Relaxed structures from a DFT study of an O vacancy in amorphous InGaZnO4 of low density (5.53 g/cm³)

They can include metastable forms and reference structures, such as a clean host or a free molecule. Learned potentials proposed many of the starting structures, and made any amorphous part.

A periodic cell (Ga24In24O95Zn24, charge +2), relaxed in HSE06:
167
Lattice="13.19 0 0 0 13.19 0 0 0 13.19" pbc="T T T"
O 1.658 8.444 0.036
O 1.603 3.657 0.103
In 7.951 4.783 0.126
Zn 8.371 7.656 0.112
O 5.618 1.063 0.194
In 1.747 10.464 0.209
O 5.886 11.215 0.246
O 11.431 11.36 0.287
Zn 12.996 7.73 0.438
O 0.33 0.667 0.541
O 9.752 8.872 0.497
O 4.361 3.938 0.606
In 11.407 4.665 0.574
Ga 2.989 7.322 0.593
Ga 5.748 9.421 0.564
Zn 9.674 12.397 0.591
O 9.934 1.118 0.725
O 7.416 3.026 1.138
O 4.61 8.048 1.056
O 7.59 6.419 1.413
Zn 11.764 1.192 1.497
O 3.276 12.576 1.721
Zn 1.353 4.483 1.836
O 9.73 4.679 1.809
O 0.733 11.218 1.788
O 2.338 6.272 1.924
Ga 12.109 11.22 2.001
O 8.726 11.459 1.973
In 6.448 1.291 2.058
Zn 1.417 13.107 2.053
O 12.711 4.674 2.234
O 6.746 9.132 2.17
O 13.023 7.824 2.346
In 9.145 2.688 2.408
Ga 4.179 3.839 2.425
In 9.127 9.502 2.414
In 5.946 7.059 2.542
O 11.575 12.766 2.905
O 11.167 2.4 3.049
O 2.523 3.607 3.109
O 5.216 5.204 3.068
O 6.034 12.686 3.103
O 8.164 1.103 3.219
O 5.301 2.569 3.246
Ga 1.332 7.177 3.177
O 11.16 10.133 3.155
Ga 4.248 12.334 3.272
O 9.749 7.831 3.411
In 9.129 5.89 3.45
O 0.788 0.896 3.609
Zn 11.652 8.265 3.629
Ga 11.873 3.993 3.682
Ga 6.053 9.895 3.745
In 8.072 12.34 3.747
O 4.407 10.648 3.947
O 8.305 3.891 4.114
Zn 12.122 0.998 4.154
Ga 6.509 4.406 4.177
O 7.163 6.297 4.285
O 2.151 8.436 4.253
O 3.565 0.411 4.408
O 5.366 8.28 4.414
O 7.658 10.334 4.475
Zn 11.072 11.524 4.541
O 10.838 5.236 4.562
O 0.977 5.961 4.619
Zn 1.638 4.116 4.729
Ga 1.908 0.941 4.982
Zn 3.641 9.227 5.135
In 4.686 1.957 5.197
O 12.949 3.517 5.154
O 12.433 8.002 5.447
O 9.388 12.064 5.415
Zn 12.307 6.012 5.546
O 5.636 3.685 5.623
Ga 6.368 7.322 5.631
Zn 1.273 7.631 5.723
O 11.551 1.239 5.943
O 2.446 2.584 5.87
O 12.215 11.192 6.025
Zn 8.926 3.637 6.125
O 1.678 13.051 6.431
In 8.278 10.262 6.547
Ga 12.086 2.856 6.669
O 7.608 8.11 6.745
O 7.804 5.061 6.803
O 5.21 6.565 6.809
In 10.02 0.226 6.916
O 4.849 0.919 6.968
O 8.718 1.881 6.979
In 12.092 9.341 6.955
Zn 5.871 4.789 7.13
O 3.675 9.459 7.104
O 10.671 3.838 7.347
O 6.608 11.18 7.311
O 10.015 9.573 7.4
In 0.104 12.196 7.448
O 12.679 5.647 7.453
Ga 1.913 2.899 7.647
O 1.602 7.56 7.551
Ga 8.086 6.57 7.72
In 3.217 13.116 7.807
O 0.164 2.44 7.99
O 2.211 4.616 8.147
O 0.662 10.236 8.106
O 9.817 6.773 8.237
Ga 2.236 9.18 8.185
Zn 5.161 10.31 8.246
Ga 11.067 5.378 8.289
Zn 7.016 12.738 8.263
Ga 1.032 6.025 8.358
O 8.956 12.421 8.405
O 11.669 13.148 8.427
Zn 5.216 2.084 8.482
Zn 5.068 7.455 8.496
O 3.083 1.929 8.785
O 5.485 3.994 8.88
O 12.01 8.399 8.882
Ga 10.181 8.527 8.919
In 8.383 2.187 8.98
O 3.849 11.593 8.985
O 6.636 1.106 9.242
O 1.331 12.874 9.16
O 6.94 6.436 9.259
Zn 3.711 4.718 9.438
O 5.785 8.946 9.461
In 12.988 1.082 9.637
O 8.46 4.13 9.61
O 3.728 6.611 9.592
Ga 6.788 4.725 10.067
O 11.309 5.511 10.121
O 2.081 9.012 10.074
In 10.194 12.513 10.09
O 0.87 6.419 10.183
In 13.117 9.716 10.195
O 9.446 1.285 10.433
O 9.207 8.865 10.397
O 11.353 10.828 10.429
In 7.28 8.084 10.587
In 2.571 11.748 10.598
Ga 2.808 1.915 10.655
Ga 2.475 7.274 10.706
Zn 9.54 5.237 10.846
O 1.004 2.104 10.997
O 3.544 3.556 11.023
Ga 12.416 6.65 11.049
O 11.779 0.526 11.258
O 3.357 0.38 11.423
O 0.769 11.17 11.62
O 12.261 8.43 11.712
O 6.495 4.268 11.797
O 8.292 6.436 11.777
O 9.12 11.652 11.945
In 10.447 9.829 12.011
In 10.323 2.028 12.086
O 3.003 6.277 12.25
O 9.764 4.047 12.39
O 3.416 10.957 12.366
Zn 12.674 12.446 12.39
O 7.015 8.999 12.463
Zn 7.475 11.049 12.474
Ga 3.101 4.426 12.566
Ga 0.542 2.269 12.771
Zn 5.751 2.862 12.822
O 12.477 6.065 12.782
O 12.022 2.779 13.133
In 4.374 12.672 13.103

A periodic cell (Ga24In24O95Zn24, charge +2), relaxed in r2SCAN:
167
Lattice="13.19 0 0 0 13.19 0 0 0 13.19" pbc="T T T"
O 1.617 3.713 0.04
O 5.748 0.871 0.147
In 7.934 4.783 0.124
Zn 8.511 7.637 0.149
O 11.344 11.574 0.301
In 11.389 4.695 0.423
O 5.806 11.159 0.401
O 0.359 0.737 0.541
Ga 3.138 7.181 0.498
O 4.406 3.606 0.643
Zn 12.12 7.949 0.571
O 10.011 8.759 0.587
O 9.979 1.217 0.68
Ga 5.782 9.358 0.692
Zn 9.616 12.532 0.683
O 7.433 2.991 1.095
O 4.673 7.966 1.159
Zn 11.817 1.258 1.444
O 7.658 6.421 1.489
O 0.73 11.179 1.592
Zn 1.376 4.529 1.782
O 9.763 4.685 1.756
O 3.377 12.769 1.843
O 2.276 6.341 1.856
Ga 12.127 11.24 1.949
O 8.585 11.45 1.921
In 6.503 1.254 2.011
Zn 1.453 13.036 2.007
O 12.706 4.757 2.086
In 9.205 2.688 2.327
O 12.929 7.903 2.298
O 6.795 9.093 2.298
In 9.093 9.509 2.449
Ga 4.187 3.723 2.454
In 5.962 7.009 2.635
O 11.604 12.808 2.851
O 11.241 2.435 2.987
O 8.289 1.01 3.058
O 2.494 3.608 3.065
O 5.186 5.143 3.084
Ga 1.262 7.239 3.09
O 11.136 10.167 3.108
O 5.448 2.574 3.257
In 9.086 5.891 3.398
Ga 4.255 12.368 3.389
O 9.71 7.852 3.466
O 0.856 0.882 3.561
Ga 11.877 4.081 3.566
O 6.012 13.019 3.63
Zn 11.599 8.269 3.651
In 8.068 12.32 3.812
Ga 6.101 9.83 3.894
O 4.466 10.645 3.929
Zn 12.207 1.04 4.1
O 8.325 3.859 4.069
Ga 6.491 4.288 4.155
O 2.085 8.475 4.215
O 7.133 6.248 4.349
Zn 11.065 11.649 4.427
O 10.847 5.307 4.474
O 0.955 5.985 4.532
O 5.35 8.261 4.549
O 3.601 0.432 4.554
O 7.706 10.332 4.575
Zn 1.65 4.151 4.707
Ga 1.952 1.076 4.964
In 5.255 1.541 5.132
O 12.908 3.614 5.094
Zn 3.586 9.247 5.116
O 12.402 7.952 5.427
O 9.427 12.067 5.419
Zn 12.32 5.935 5.568
O 5.812 3.473 5.677
Ga 6.411 7.295 5.735
Zn 1.287 7.585 5.689
O 11.568 1.239 5.878
O 2.312 2.684 5.884
O 12.218 11.258 5.875
Zn 8.908 3.675 6.065
O 1.656 13.074 6.351
Ga 12.095 2.858 6.596
O 7.655 8.13 6.84
In 12.01 9.417 6.755
In 8.339 10.353 6.753
In 10.005 0.271 6.891
O 8.651 1.885 6.897
O 7.835 5.099 6.855
O 5.226 6.526 6.893
O 5.041 0.756 7.036
Zn 5.891 4.726 7.098
O 3.508 9.597 7.057
O 10.643 3.839 7.222
O 6.512 11.141 7.292
In 0.079 12.208 7.367
O 12.68 5.688 7.504
O 1.545 7.546 7.525
O 10.13 9.5 7.601
Ga 1.879 2.922 7.66
In 3.221 13.072 7.703
Ga 8.116 6.584 7.833
O 0.113 2.453 7.982
Ga 2.102 9.185 8.146
O 0.374 10.119 8.054
O 2.214 4.612 8.233
O 8.85 12.283 8.249
Zn 6.82 12.787 8.165
Ga 11.049 5.294 8.279
Zn 5.087 10.262 8.254
Ga 1.067 6.033 8.439
O 9.845 6.758 8.422
O 11.605 13.115 8.376
Zn 5.163 2.114 8.489
Zn 5.053 7.401 8.596
O 3.094 1.88 8.704
In 8.315 2.236 8.909
O 5.437 4.034 8.884
O 3.928 11.655 8.988
O 1.319 12.822 9.043
Ga 10.235 8.519 9.181
O 6.602 1.134 9.253
O 6.911 6.462 9.345
Zn 3.685 4.815 9.548
O 5.717 8.949 9.525
In 12.979 1.032 9.596
O 8.424 4.156 9.595
O 3.57 6.729 9.623
O 11.945 8.051 9.743
O 1.991 9.174 10.005
In 10.105 12.473 9.991
Ga 6.744 4.717 10.089
O 11.346 5.156 10.091
O 11.156 10.696 10.247
O 9.419 1.258 10.3
O 0.915 6.4 10.284
In 13.064 9.81 10.264
Ga 2.852 1.85 10.589
O 9.145 8.895 10.569
In 2.602 11.716 10.567
In 7.224 8.122 10.694
Zn 9.54 5.236 10.83
Ga 12.335 6.553 10.822
O 1.044 2.03 10.945
Ga 2.44 7.421 10.908
O 3.622 3.459 10.981
O 11.724 0.487 11.192
O 3.415 0.346 11.397
O 0.688 11.416 11.433
O 6.458 4.222 11.815
O 8.31 6.418 11.832
In 10.335 2.021 11.962
O 9.054 11.709 12.012
In 10.463 10.015 12.123
O 9.707 3.996 12.342
O 3.334 6.055 12.256
O 12.592 9.238 12.381
Zn 12.7 12.583 12.442
O 3.195 10.957 12.451
Ga 3.25 4.267 12.581
O 11.911 6.412 12.593
O 2.123 8.259 12.601
O 7.113 8.996 12.629
Ga 0.594 2.308 12.71
Zn 7.443 11.153 12.695
Zn 5.853 2.696 12.77
O 12.059 2.837 12.961
In 1.346 10.147 13.072
In 4.274 12.596 13.142

A periodic cell (Ga24In24O95Zn24, charge +2), relaxed in HSE06:
167
Lattice="13.19 0 0 0 13.19 0 0 0 13.19" pbc="T T T"
O 1.618 3.7 0.047
In 7.929 4.776 0.115
Zn 8.506 7.631 0.124
O 5.733 0.877 0.182
O 5.805 11.14 0.332
O 11.341 11.581 0.302
In 11.381 4.691 0.425
O 0.345 0.743 0.543
Ga 3.144 7.196 0.499
O 4.399 3.631 0.645
Zn 12.161 7.935 0.56
O 9.989 8.774 0.562
O 9.975 1.206 0.681
Ga 5.793 9.353 0.682
Zn 9.589 12.515 0.674
O 7.435 2.998 1.103
O 4.692 7.959 1.151
Zn 11.801 1.236 1.455
O 7.661 6.412 1.468
O 0.726 11.178 1.572
Zn 1.375 4.553 1.774
O 9.767 4.678 1.763
O 3.382 12.749 1.846
O 2.27 6.371 1.853
Ga 12.13 11.249 1.945
In 6.503 1.267 2.026
O 8.615 11.456 1.979
Zn 1.455 13.036 2.009
O 12.7 4.742 2.072
In 9.199 2.69 2.334
O 12.931 7.894 2.303
O 6.803 9.098 2.286
In 9.121 9.516 2.42
Ga 4.192 3.74 2.454
In 5.981 7.005 2.618
O 11.627 12.806 2.864
O 11.231 2.44 2.985
O 8.282 1.014 3.055
O 2.501 3.649 3.063
O 5.21 5.147 3.074
Ga 1.268 7.253 3.1
O 11.15 10.171 3.102
O 5.436 2.577 3.255
In 9.094 5.896 3.387
O 9.704 7.858 3.435
Ga 4.264 12.37 3.393
O 0.865 0.873 3.578
Ga 11.869 4.088 3.554
Zn 11.598 8.27 3.649
O 6.013 13.033 3.64
In 8.064 12.332 3.83
Ga 6.104 9.82 3.882
O 4.481 10.65 3.931
Zn 12.215 1.062 4.101
O 8.329 3.865 4.069
Ga 6.501 4.291 4.152
O 2.084 8.482 4.229
O 7.146 6.251 4.33
O 10.855 5.331 4.447
Zn 11.068 11.647 4.428
O 3.6 0.437 4.542
O 0.947 5.995 4.532
O 5.359 8.254 4.533
O 7.674 10.356 4.604
Zn 1.638 4.146 4.703
Ga 1.953 1.051 4.984
In 5.229 1.557 5.128
O 12.894 3.62 5.085
Zn 3.591 9.259 5.117
O 12.389 7.973 5.44
O 9.425 12.071 5.421
Zn 12.316 5.944 5.564
O 5.81 3.474 5.663
Ga 6.412 7.283 5.717
Zn 1.267 7.589 5.691
O 11.566 1.246 5.879
O 2.284 2.67 5.891
O 12.208 11.273 5.898
Zn 8.903 3.665 6.083
O 1.675 13.045 6.366
Ga 12.094 2.861 6.592
In 8.32 10.304 6.731
O 7.826 5.099 6.844
O 7.658 8.113 6.819
In 11.995 9.438 6.754
In 10.023 0.261 6.89
O 8.69 1.882 6.936
O 5.238 6.527 6.886
O 4.999 0.787 7.021
Zn 5.886 4.722 7.094
O 3.504 9.592 7.071
O 10.658 3.862 7.204
O 6.556 11.121 7.368
In 0.093 12.198 7.38
O 12.677 5.711 7.505
O 1.557 7.54 7.524
O 10.119 9.492 7.594
Ga 1.873 2.92 7.666
In 3.225 13.082 7.721
Ga 8.109 6.575 7.823
O 0.107 2.461 7.983
O 0.363 10.111 8.052
O 2.2 4.609 8.233
Ga 2.093 9.179 8.15
Zn 6.896 12.756 8.233
Ga 11.053 5.303 8.272
Zn 5.079 10.264 8.28
O 8.896 12.317 8.28
Ga 1.065 6.037 8.439
O 9.837 6.756 8.409
O 11.632 13.123 8.372
Zn 5.169 2.104 8.484
Zn 5.043 7.385 8.601
O 3.082 1.883 8.717
In 8.333 2.202 8.936
O 5.432 4.027 8.881
O 3.904 11.658 8.997
O 1.319 12.835 9.047
Ga 10.224 8.504 9.174
O 6.609 1.129 9.252
O 6.92 6.443 9.339
Zn 3.673 4.806 9.544
O 5.729 8.927 9.524
In 12.99 1.043 9.591
O 8.413 4.127 9.587
O 3.567 6.72 9.64
O 11.925 8.055 9.766
O 1.963 9.152 10.001
In 10.145 12.488 9.997
Ga 6.742 4.699 10.081
O 11.335 5.162 10.081
O 9.417 1.247 10.343
O 0.903 6.401 10.28
In 13.061 9.803 10.27
O 11.17 10.709 10.269
O 9.133 8.897 10.55
Ga 2.847 1.858 10.6
In 2.598 11.757 10.58
In 7.232 8.098 10.675
Zn 9.529 5.201 10.823
Ga 12.326 6.545 10.821
Ga 2.428 7.418 10.911
O 1.043 2.021 10.957
O 3.61 3.465 10.989
O 11.738 0.503 11.179
O 3.427 0.362 11.407
O 0.69 11.41 11.423
O 6.471 4.21 11.808
O 8.307 6.405 11.817
In 10.336 2.017 11.983
O 9.053 11.695 12.01
In 10.474 10.021 12.123
O 3.305 6.059 12.266
O 9.702 3.99 12.353
O 12.601 9.245 12.388
O 3.18 10.992 12.446
Zn 12.698 12.582 12.433
Ga 3.237 4.274 12.584
O 11.914 6.396 12.593
O 2.143 8.281 12.602
O 7.097 8.978 12.598
Zn 7.415 11.093 12.571
Ga 0.58 2.311 12.715
Zn 5.843 2.703 12.793
O 12.051 2.85 12.946
In 1.355 10.159 13.06
In 4.28 12.598 13.152

A periodic cell (Ga24In24O95Zn24, charge +2), relaxed in r2SCAN:
167
Lattice="13.19 0 0 0 13.19 0 0 0 13.19" pbc="T T T"
In 4.372 12.515 -0.001
In 8.098 4.691 0.059
Zn 8.435 7.656 0.15
O 5.919 11.082 0.079
Zn 12.878 7.772 0.234
In 11.449 4.716 0.31
O 11.29 11.728 0.323
O 5.612 0.927 0.389
Ga 3.047 7.138 0.526
O 0.36 0.69 0.553
Ga 5.683 9.361 0.621
Zn 9.401 12.603 0.618
O 9.939 1.273 0.687
O 4.441 3.817 0.656
O 9.723 8.902 0.742
O 7.462 3.022 1.229
O 4.52 8.001 1.199
Zn 11.783 1.246 1.43
O 7.653 6.359 1.495
O 9.827 4.668 1.598
Zn 1.473 3.983 1.745
O 2.288 5.981 1.699
O 0.655 11.16 1.665
O 3.341 12.537 1.838
Ga 12.046 11.363 1.954
O 8.752 11.526 2.048
Zn 1.477 12.979 1.998
O 13.112 7.793 2.141
In 6.514 1.3 2.193
O 12.918 4.84 2.179
O 6.652 9.092 2.291
In 9.236 2.697 2.39
Ga 4.248 3.8 2.466
In 5.935 7.027 2.567
In 9.05 9.548 2.628
Ga 0.845 6.371 2.759
O 11.576 12.873 2.929
O 11.307 2.514 2.954
O 2.6 3.399 3.127
O 11.146 10.227 3.11
O 5.129 5.235 3.178
In 9.002 5.883 3.173
O 6.105 12.666 3.197
O 8.272 1.143 3.32
O 5.453 2.673 3.404
Zn 11.852 8.483 3.376
Ga 4.31 12.368 3.373
O 0.917 0.827 3.548
O 9.881 7.789 3.601
Ga 11.99 4.095 3.654
In 8.121 12.371 3.832
Ga 6.083 9.908 3.884
O 8.319 3.971 4.042
Zn 12.279 1.115 4.078
O 4.428 10.697 4.123
Ga 6.498 4.393 4.214
O 10.75 5.222 4.321
O 7.12 6.382 4.293
O 3.712 0.509 4.46
O 1.26 5.907 4.454
O 7.775 10.315 4.464
Zn 11.104 11.682 4.505
Zn 1.77 4.053 4.757
O 5.373 8.459 4.843
Ga 2.01 0.93 4.952
O 13.096 3.37 4.967
Zn 10.792 6.884 5.209
O 12.382 8.082 5.267
In 4.807 2.025 5.37
O 9.431 12.07 5.49
Zn 4.065 9.614 5.713
O 5.854 3.735 5.808
Ga 6.547 7.371 5.79
O 11.695 1.109 5.896
O 2.558 2.561 5.903
Zn 0.569 6.841 5.944
O 12.184 11.068 5.917
Zn 9.094 3.795 6.041
O 1.726 12.927 6.32
Ga 12.282 2.749 6.536
O 7.972 8.274 6.549
In 8.359 10.44 6.736
O 8.159 5.359 6.796
In 10.032 0.322 6.935
O 8.798 2.022 6.922
In 11.847 9.257 6.905
O 4.972 0.771 7.012
O 10.912 3.851 7.023
O 5.504 6.609 7.062
O 10.661 6.878 7.118
Zn 6.311 4.865 7.308
O 1.72 7.603 7.319
O 3.354 10.076 7.348
O 6.469 11.144 7.25
In 0.073 12.096 7.312
O 0.068 5.572 7.405
Ga 8.816 6.913 7.511
Ga 2.046 2.863 7.71
In 3.261 12.906 7.739
O 10.043 9.645 7.816
O 0.288 2.338 7.913
Ga 11.508 5.368 7.869
O 0.243 10.021 8.133
Zn 6.82 12.786 8.132
O 2.523 4.521 8.202
Ga 1.977 9.179 8.177
O 8.834 12.339 8.263
O 11.643 13.041 8.388
Zn 5.16 2.021 8.538
Ga 1.574 6.098 8.456
Zn 5.201 10.381 8.558
O 3.132 1.746 8.79
O 5.531 3.897 8.839
Zn 5.02 7.355 8.759
In 8.302 2.295 8.915
O 1.364 12.65 8.997
O 6.655 1.098 9.24
O 8.922 7.311 9.283
O 4.186 11.872 9.259
O 3.266 6.729 9.448
In 13.054 0.936 9.539
O 8.286 4.262 9.47
O 5.858 8.915 9.489
Zn 3.928 4.848 9.55
Ga 10.008 8.924 9.557
O 11.271 5.294 9.695
O 11.728 8.163 9.85
O 1.929 9.156 10.069
In 10.035 12.496 10.05
Ga 6.646 4.586 10.23
O 5.976 6.252 10.153
O 0.85 6.443 10.203
O 9.484 1.327 10.252
In 12.995 9.843 10.327
O 11.055 10.685 10.34
Zn 9.501 5.355 10.542
Ga 12.252 6.544 10.598
In 7.274 7.832 10.648
In 2.638 11.738 10.634
Ga 2.923 1.851 10.66
O 1.075 1.999 10.871
Ga 2.302 7.406 10.942
O 3.712 3.478 10.998
O 8.884 9.301 10.983
O 11.774 0.544 11.178
O 0.698 11.45 11.455
O 3.331 0.358 11.588
In 10.368 2.045 11.947
O 6.712 3.872 11.873
O 8.433 6.353 11.898
O 8.999 11.848 12.009
O 9.882 4.063 12.114
O 3.258 6.138 12.166
Zn 7.511 10.659 12.167
O 12.132 6.322 12.435
In 10.446 10.1 12.362
Zn 12.674 12.594 12.429
Ga 3.26 4.333 12.549
O 12.541 9.371 12.457
O 3.22 10.863 12.48
Ga 0.589 2.181 12.624
O 6.892 8.726 12.591
O 1.804 8.163 12.76
Zn 5.83 2.653 12.927
O 12.119 2.813 13.062
O 1.687 3.545 13.132
In 1.356 10.237 13.137

A periodic cell (Ga24In24O95Zn24, charge +2), relaxed in HSE06:
167
Lattice="13.19 0 0 0 13.19 0 0 0 13.19" pbc="T T T"
In 4.381 12.52 0.002
In 8.094 4.69 0.061
Zn 8.447 7.657 0.133
O 5.903 11.066 0.061
Zn 12.866 7.777 0.239
In 11.438 4.716 0.309
O 11.302 11.718 0.319
O 5.637 0.913 0.393
O 0.357 0.699 0.548
Ga 3.052 7.151 0.531
Ga 5.703 9.35 0.613
Zn 9.413 12.586 0.618
O 9.944 1.264 0.689
O 4.428 3.799 0.654
O 9.72 8.921 0.729
O 7.472 3.021 1.231
O 4.544 7.99 1.19
Zn 11.78 1.241 1.436
O 7.672 6.36 1.495
O 9.83 4.664 1.598
O 0.664 11.16 1.637
Zn 1.485 4.014 1.74
O 2.282 6.012 1.707
O 3.359 12.55 1.838
Ga 12.062 11.366 1.947
Zn 1.484 12.979 1.996
O 13.095 7.792 2.15
O 8.769 11.527 2.073
In 6.519 1.298 2.196
O 12.923 4.845 2.18
O 6.665 9.089 2.281
In 9.234 2.697 2.394
Ga 4.261 3.798 2.463
In 5.958 7.025 2.559
In 9.072 9.556 2.614
Ga 0.837 6.38 2.764
O 11.606 12.876 2.926
O 11.301 2.524 2.95
O 2.611 3.43 3.124
O 5.168 5.228 3.144
O 11.164 10.238 3.111
In 9.014 5.884 3.164
O 6.112 12.673 3.208
O 8.276 1.133 3.301
O 5.45 2.66 3.394
Zn 11.85 8.49 3.395
Ga 4.321 12.366 3.374
O 0.929 0.812 3.565
Ga 11.981 4.108 3.643
O 9.866 7.805 3.592
In 8.119 12.373 3.838
Ga 6.089 9.896 3.869
O 8.329 3.972 4.042
Zn 12.291 1.136 4.074
O 4.436 10.686 4.108
Ga 6.515 4.4 4.208
O 10.768 5.269 4.285
O 7.13 6.372 4.286
O 3.719 0.5 4.463
O 1.244 5.92 4.457
O 7.765 10.323 4.467
Zn 11.112 11.695 4.502
Zn 1.754 4.055 4.745
O 5.375 8.431 4.791
Ga 2.021 0.909 4.964
O 13.077 3.377 4.959
Zn 10.755 6.909 5.223
O 12.352 8.1 5.301
In 4.788 2.04 5.351
O 9.429 12.066 5.492
Zn 4.026 9.556 5.653
O 5.828 3.745 5.78
Ga 6.537 7.362 5.773
O 11.678 1.123 5.886
O 2.541 2.553 5.898
O 12.204 11.121 5.929
Zn 0.533 6.827 5.955
Zn 9.063 3.775 6.087
O 1.748 12.917 6.34
Ga 12.272 2.753 6.529
O 7.966 8.255 6.53
In 8.361 10.404 6.708
O 8.113 5.339 6.815
In 10.046 0.312 6.936
In 11.87 9.323 6.898
O 4.939 0.822 7.001
O 8.807 1.998 6.968
O 10.901 3.842 7.022
O 5.484 6.635 7.052
O 10.615 6.83 7.118
Zn 6.249 4.874 7.292
O 1.662 7.588 7.341
O 3.402 9.937 7.342
O 6.525 11.138 7.298
In 0.096 12.117 7.338
O 0.04 5.554 7.416
Ga 8.785 6.89 7.51
Ga 2.037 2.869 7.701
O 10.051 9.628 7.792
In 3.263 12.974 7.763
O 0.282 2.348 7.906
Ga 11.483 5.356 7.876
O 0.264 10.043 8.132
O 2.505 4.525 8.188
Ga 1.98 9.152 8.187
Zn 6.901 12.757 8.195
O 8.89 12.355 8.293
O 11.668 13.068 8.384
Zn 5.183 2.03 8.53
Ga 1.544 6.086 8.465
Zn 5.184 10.359 8.528
O 3.128 1.775 8.798
O 5.523 3.906 8.846
Zn 5.015 7.359 8.775
In 8.317 2.265 8.952
O 1.362 12.702 9.011
O 6.659 1.091 9.248
O 4.125 11.837 9.219
O 8.9 7.323 9.266
In 13.054 0.968 9.541
O 8.28 4.224 9.493
Zn 3.906 4.839 9.54
O 3.253 6.721 9.454
O 5.86 8.918 9.503
Ga 10.009 8.902 9.536
O 11.258 5.301 9.704
O 11.728 8.162 9.858
O 6 6.256 10.143
O 1.895 9.117 10.07
In 10.068 12.502 10.064
Ga 6.644 4.585 10.234
O 0.839 6.414 10.217
O 9.475 1.309 10.302
In 12.995 9.835 10.326
O 11.074 10.697 10.338
Zn 9.495 5.318 10.557
Ga 12.245 6.542 10.605
In 7.28 7.836 10.639
In 2.632 11.785 10.639
Ga 2.918 1.868 10.664
O 1.076 2.002 10.884
Ga 2.288 7.39 10.944
O 3.699 3.49 11.001
O 8.913 9.287 10.974
O 11.788 0.565 11.176
O 0.701 11.444 11.441
O 3.367 0.378 11.573
O 6.701 3.889 11.885
O 8.437 6.342 11.898
In 10.372 2.04 11.97
O 9.009 11.83 12.011
O 9.875 4.046 12.134
O 3.245 6.141 12.18
Zn 7.507 10.662 12.155
In 10.454 10.098 12.344
O 12.117 6.321 12.443
O 12.547 9.371 12.449
Zn 12.679 12.594 12.419
O 3.202 10.907 12.468
Ga 0.583 2.193 12.631
Ga 3.257 4.338 12.552
O 6.906 8.73 12.575
O 1.815 8.175 12.767
Zn 5.835 2.652 12.939
O 12.117 2.827 13.06
O 1.691 3.545 13.136
In 1.36 10.239 13.114
